Relaxed structures from a DFT study of a single Mg adatom on Si(111), with one CH3 on each top Si atom

They can include metastable forms and reference structures, such as a clean host or a free molecule. Learned potentials proposed many of the starting structures, and made any amorphous part.

A clean slab (C9H36Si54), relaxed in r2SCAN+rVV10 with the first 27 atoms held:
99
Lattice="11.531 0 0 -5.7655 9.9861 0 0 0 26.4" pbc="T T F"
H 1.919 1.111 2
H 5.762 1.111 2
H 9.606 1.111 2
H -0.003 4.44 2
H 3.841 4.44 2
H 7.684 4.44 2
H -1.925 7.769 2
H 1.919 7.769 2
H 5.762 7.769 2
Si 1.919 1.111 3.496
Si 5.762 1.111 3.496
Si 9.606 1.111 3.496
Si -0.003 4.44 3.496
Si 3.841 4.44 3.496
Si 7.684 4.44 3.496
Si -1.925 7.769 3.496
Si 1.919 7.769 3.496
Si 5.762 7.769 3.496
Si 3.841 0.002 4.28
Si 7.684 0.002 4.28
Si 11.528 0.002 4.28
Si 1.919 3.33 4.28
Si 5.762 3.33 4.28
Si 9.606 3.33 4.28
Si -0.003 6.659 4.28
Si 3.841 6.659 4.28
Si 7.684 6.659 4.28
Si 3.841 0.002 6.628
Si 7.684 0.002 6.628
Si 11.528 0.002 6.628
Si 1.919 3.33 6.628
Si 5.762 3.33 6.628
Si 9.606 3.33 6.628
Si -0.003 6.659 6.628
Si 3.841 6.659 6.628
Si 7.684 6.659 6.628
Si -0.003 2.221 7.412
Si 3.841 2.221 7.412
Si 7.684 2.221 7.412
Si -1.925 5.55 7.412
Si 1.919 5.55 7.412
Si 5.762 5.55 7.412
Si -3.847 8.878 7.412
Si -0.003 8.878 7.412
Si 3.841 8.878 7.412
Si -0.003 2.221 9.761
Si 3.841 2.221 9.761
Si 7.684 2.221 9.761
Si -1.925 5.55 9.761
Si 1.919 5.55 9.761
Si 5.762 5.55 9.761
Si -3.847 8.878 9.761
Si -0.003 8.878 9.761
Si 3.841 8.878 9.761
Si 1.919 1.111 10.55
Si 5.762 1.111 10.55
Si 9.606 1.111 10.55
Si -0.003 4.44 10.55
Si 3.841 4.44 10.55
Si 7.684 4.44 10.55
Si -1.925 7.769 10.55
Si 1.919 7.769 10.55
Si 5.762 7.769 10.55
C 1.919 1.111 12.456
C 5.762 1.111 12.456
C 9.606 1.111 12.456
C -0.003 4.44 12.456
C 3.841 4.44 12.456
C 7.684 4.44 12.456
C -1.925 7.769 12.456
C 1.919 7.769 12.456
C 5.762 7.769 12.456
H 2.525 0.292 12.847
H 6.368 0.292 12.847
H 10.212 0.292 12.847
H 0.906 0.996 12.847
H 4.75 0.996 12.847
H 8.594 0.996 12.847
H 2.325 2.046 12.847
H 6.169 2.046 12.847
H 10.013 2.046 12.847
H 0.603 3.621 12.847
H 4.446 3.621 12.847
H 8.29 3.621 12.847
H -1.016 4.325 12.847
H 2.828 4.325 12.847
H 6.672 4.325 12.847
H 0.404 5.374 12.847
H 4.247 5.374 12.847
H 8.091 5.374 12.847
H -1.319 6.949 12.847
H 2.525 6.949 12.847
H 6.368 6.949 12.847
H -2.937 7.654 12.847
H 0.906 7.654 12.847
H 4.75 7.654 12.847
H -1.518 8.703 12.847
H 2.326 8.703 12.847
H 6.169 8.703 12.847

A clean slab (C9H36Si54), relaxed in rev-vdW-DF2 with the first 27 atoms held:
99
Lattice="11.531 0 0 -5.7655 9.9861 0 0 0 26.4" pbc="T T F"
H 1.919 1.111 2
H 5.762 1.111 2
H 9.606 1.111 2
H -0.003 4.44 2
H 3.841 4.44 2
H 7.684 4.44 2
H -1.925 7.769 2
H 1.919 7.769 2
H 5.762 7.769 2
Si 1.919 1.111 3.496
Si 5.762 1.111 3.496
Si 9.606 1.111 3.496
Si -0.003 4.44 3.496
Si 3.841 4.44 3.496
Si 7.684 4.44 3.496
Si -1.925 7.769 3.496
Si 1.919 7.769 3.496
Si 5.762 7.769 3.496
Si 3.841 0.002 4.28
Si 7.684 0.002 4.28
Si 11.528 0.002 4.28
Si 1.919 3.33 4.28
Si 5.762 3.33 4.28
Si 9.606 3.33 4.28
Si -0.003 6.659 4.28
Si 3.841 6.659 4.28
Si 7.684 6.659 4.28
Si 3.841 0.002 6.636
Si 7.684 0.002 6.636
Si 11.528 0.002 6.636
Si 1.919 3.33 6.636
Si 5.762 3.33 6.636
Si 9.606 3.33 6.636
Si -0.003 6.659 6.636
Si 3.841 6.659 6.636
Si 7.684 6.659 6.636
Si -0.003 2.221 7.428
Si 3.841 2.221 7.428
Si 7.684 2.221 7.428
Si -1.925 5.55 7.428
Si 1.919 5.55 7.428
Si 5.762 5.55 7.428
Si -3.847 8.878 7.428
Si -0.003 8.878 7.428
Si 3.841 8.878 7.428
Si -0.003 2.221 9.785
Si 3.841 2.221 9.785
Si 7.684 2.221 9.785
Si -1.925 5.55 9.785
Si 1.919 5.55 9.785
Si 5.762 5.55 9.785
Si -3.847 8.878 9.785
Si -0.003 8.878 9.785
Si 3.841 8.878 9.785
Si 1.919 1.111 10.58
Si 5.762 1.111 10.58
Si 9.606 1.111 10.58
Si -0.003 4.44 10.58
Si 3.841 4.44 10.58
Si 7.684 4.44 10.58
Si -1.925 7.769 10.58
Si 1.919 7.769 10.58
Si 5.762 7.769 10.58
C 1.919 1.111 12.496
C 5.762 1.111 12.496
C 9.606 1.111 12.496
C -0.003 4.44 12.496
C 3.841 4.44 12.496
C 7.684 4.44 12.496
C -1.925 7.769 12.496
C 1.919 7.769 12.496
C 5.762 7.769 12.496
H 2.549 0.3 12.889
H 6.392 0.3 12.889
H 10.236 0.3 12.889
H 0.902 0.971 12.889
H 4.745 0.971 12.889
H 8.589 0.971 12.889
H 2.306 2.062 12.889
H 6.15 2.062 12.889
H 9.993 2.062 12.889
H 0.627 3.629 12.889
H 4.47 3.629 12.889
H 8.314 3.629 12.889
H -1.02 4.3 12.889
H 2.823 4.3 12.889
H 6.667 4.3 12.889
H 0.384 5.391 12.889
H 4.228 5.391 12.889
H 8.072 5.391 12.889
H -1.295 6.958 12.889
H 2.548 6.958 12.889
H 6.392 6.958 12.889
H -2.942 7.629 12.889
H 0.902 7.629 12.889
H 4.745 7.629 12.889
H -1.538 8.72 12.889
H 2.306 8.72 12.889
H 6.15 8.72 12.889

A clean slab (C9H36Si54), relaxed in PBEsol with the first 27 atoms held:
99
Lattice="11.531 0 0 -5.7655 9.9861 0 0 0 26.4" pbc="T T F"
H 1.919 1.111 2
H 5.762 1.111 2
H 9.606 1.111 2
H -0.003 4.44 2
H 3.841 4.44 2
H 7.684 4.44 2
H -1.925 7.769 2
H 1.919 7.769 2
H 5.762 7.769 2
Si 1.919 1.111 3.496
Si 5.762 1.111 3.496
Si 9.606 1.111 3.496
Si -0.003 4.44 3.496
Si 3.841 4.44 3.496
Si 7.684 4.44 3.496
Si -1.925 7.769 3.496
Si 1.919 7.769 3.496
Si 5.762 7.769 3.496
Si 3.841 0.002 4.28
Si 7.684 0.002 4.28
Si 11.528 0.002 4.28
Si 1.919 3.33 4.28
Si 5.762 3.33 4.28
Si 9.606 3.33 4.28
Si -0.003 6.659 4.28
Si 3.841 6.659 4.28
Si 7.684 6.659 4.28
Si 3.841 0.002 6.625
Si 7.684 0.002 6.625
Si 11.528 0.002 6.625
Si 1.919 3.33 6.625
Si 5.762 3.33 6.625
Si 9.606 3.33 6.625
Si -0.003 6.659 6.625
Si 3.841 6.659 6.625
Si 7.684 6.659 6.625
Si -0.003 2.221 7.405
Si 3.841 2.221 7.405
Si 7.684 2.221 7.405
Si -1.925 5.55 7.405
Si 1.919 5.55 7.405
Si 5.762 5.55 7.405
Si -3.847 8.878 7.405
Si -0.003 8.878 7.405
Si 3.841 8.878 7.405
Si -0.003 2.221 9.752
Si 3.841 2.221 9.752
Si 7.684 2.221 9.752
Si -1.925 5.55 9.752
Si 1.919 5.55 9.752
Si 5.762 5.55 9.752
Si -3.847 8.878 9.752
Si -0.003 8.878 9.752
Si 3.841 8.878 9.752
Si 1.919 1.111 10.539
Si 5.762 1.111 10.539
Si 9.606 1.111 10.539
Si -0.003 4.44 10.539
Si 3.841 4.44 10.539
Si 7.684 4.44 10.539
Si -1.925 7.769 10.539
Si 1.919 7.769 10.539
Si 5.762 7.769 10.539
C 1.919 1.111 12.445
C 5.762 1.111 12.445
C 9.606 1.111 12.445
C -0.003 4.44 12.445
C 3.841 4.44 12.445
C 7.684 4.44 12.445
C -1.925 7.769 12.445
C 1.919 7.769 12.445
C 5.762 7.769 12.445
H 2.564 0.309 12.837
H 6.407 0.309 12.837
H 10.251 0.309 12.837
H 0.902 0.954 12.837
H 4.745 0.954 12.837
H 8.589 0.954 12.837
H 2.291 2.071 12.837
H 6.135 2.071 12.837
H 9.978 2.071 12.837
H 0.642 3.638 12.837
H 4.485 3.638 12.837
H 8.329 3.638 12.837
H -1.02 4.282 12.837
H 2.824 4.282 12.837
H 6.667 4.282 12.837
H 0.369 5.399 12.837
H 4.213 5.399 12.837
H 8.056 5.399 12.837
H -1.28 6.967 12.837
H 2.564 6.967 12.837
H 6.407 6.967 12.837
H -2.942 7.611 12.837
H 0.902 7.611 12.837
H 4.745 7.611 12.837
H -1.553 8.728 12.837
H 2.291 8.728 12.837
H 6.135 8.728 12.837
